Relaxed structures: Pm-3m YAg(111) on P4/mmm CoPt(101)

1 cell of YAg(111) on 2 of CoPt(101), with [1-10] along [1-1-1]; the film is strained by +4.7% and +3.4% in the plane and −2.7% along its normal. The learned potential PET-MAD placed the film on the substrate, for up to three pairs of terminations. DFT then relaxed up to 6 Å on each side of the interface, with the rest of the substrate held and the rest of the film rigid, and the same atoms of each slab alone.

The interface (6 Ag, 12 Co, 12 Pt and 6 Y atoms), relaxed in r2SCAN+rVV10:
36
Lattice="2.6719 4.573 0 -2.6719 4.573 0 0 0 38.4" pbc="T T F"
Co 0 1.34 7.572
Pt -1.336 3.627 7.572
Pt 1.336 3.627 7.572
Co 0 5.913 7.572
Co 0 2.901 9.74
Pt -1.336 5.188 9.74
Pt 1.336 5.188 9.74
Co 0 7.474 9.74
Co 0 4.463 11.909
Pt -1.336 6.749 11.909
Pt 1.336 6.749 11.909
Co 0 9.036 11.909
Co -0.011 1.416 14.031
Co 0.021 5.986 14.038
Pt -1.332 3.723 14.072
Pt 1.34 3.704 14.07
Co 0.052 2.985 16.241
Pt 1.35 5.288 16.211
Pt -1.323 5.354 16.213
Co -0.017 7.556 16.231
Co 0.017 9.067 18.246
Pt -1.338 2.329 18.326
Co -0.058 4.477 18.253
Pt -1.338 6.758 19.284
Y 1.309 5.238 20.46
Ag -1.37 3.791 20.723
Y -1.36 6.759 22.036
Ag 1.314 5.204 23.341
Y -1.358 3.712 24.011
Ag -1.356 6.781 25.141
Y 1.316 5.257 26.155
Ag -1.361 3.735 27.211
Y -1.355 6.783 28.103
Ag 1.321 5.262 29.245
Y -1.349 3.746 30.168
Ag -1.345 6.816 30.905

The strained slab of Pm-3m YAg(111) alone (6 Ag and 6 Y atoms), relaxed in r2SCAN+rVV10:
12
Lattice="2.6719 4.573 0 -2.6719 4.573 0 0 0 24" pbc="T T F"
Y 1.313 5.226 6.641
Ag -1.359 3.696 7.528
Y -1.356 6.749 8.548
Ag 1.315 5.217 9.543
Y -1.353 3.692 10.538
Ag -1.352 6.733 11.57
Y 1.32 5.209 12.584
Ag -1.357 3.686 13.639
Y -1.351 6.735 14.531
Ag 1.325 5.214 15.674
Y -1.345 3.697 16.597
Ag -1.341 6.768 17.333

The interface (6 Ag, 12 Co, 12 Pt and 6 Y atoms), relaxed in r2SCAN+rVV10:
36
Lattice="2.6719 4.573 0 -2.6719 4.573 0 0 0 38.4" pbc="T T F"
Co 0 1.34 7.45
Pt -1.336 3.627 7.45
Pt 1.336 3.627 7.45
Co 0 5.913 7.45
Co 0 2.901 9.619
Pt -1.336 5.188 9.619
Pt 1.336 5.188 9.619
Co 0 7.474 9.619
Co 0 4.463 11.787
Pt -1.336 6.749 11.787
Pt 1.336 6.749 11.787
Co 0 9.036 11.787
Co 0.039 1.408 13.925
Pt 1.343 3.717 13.948
Co -0.03 5.974 13.914
Pt -1.332 3.692 13.989
Pt 1.343 5.374 16.032
Co 0.105 2.999 16.145
Co -0.091 7.57 16.148
Pt -1.329 5.28 16.186
Pt -1.325 2.38 18.208
Co 0.182 4.488 18.157
Co 2.51 4.487 18.161
Pt -1.324 6.693 18.674
Ag -1.322 4.223 20.258
Y 1.349 5.686 20.665
Ag 1.35 2.599 21.608
Y -1.325 4.172 23.028
Ag 1.346 5.707 23.905
Y 1.347 2.656 24.901
Ag -1.325 4.181 25.915
Y 1.342 5.705 26.956
Ag 1.339 2.655 27.946
Y -1.323 4.176 28.954
Ag 1.342 5.697 29.947
Y 1.346 2.646 30.825

The strained slab of Pm-3m YAg(111) alone (6 Ag and 6 Y atoms), relaxed in r2SCAN+rVV10:
12
Lattice="2.6719 4.573 0 -2.6719 4.573 0 0 0 24" pbc="T T F"
Ag -1.33 3.811 6.692
Y 1.34 5.304 7.374
Ag -1.335 6.817 8.3
Y -1.334 3.778 9.467
Ag 1.337 5.304 10.375
Y -1.335 6.83 11.41
Ag -1.335 3.782 12.424
Y 1.332 5.306 13.465
Ag -1.342 6.829 14.454
Y -1.333 3.777 15.462
Ag 1.332 5.297 16.455
Y -1.335 6.82 17.333
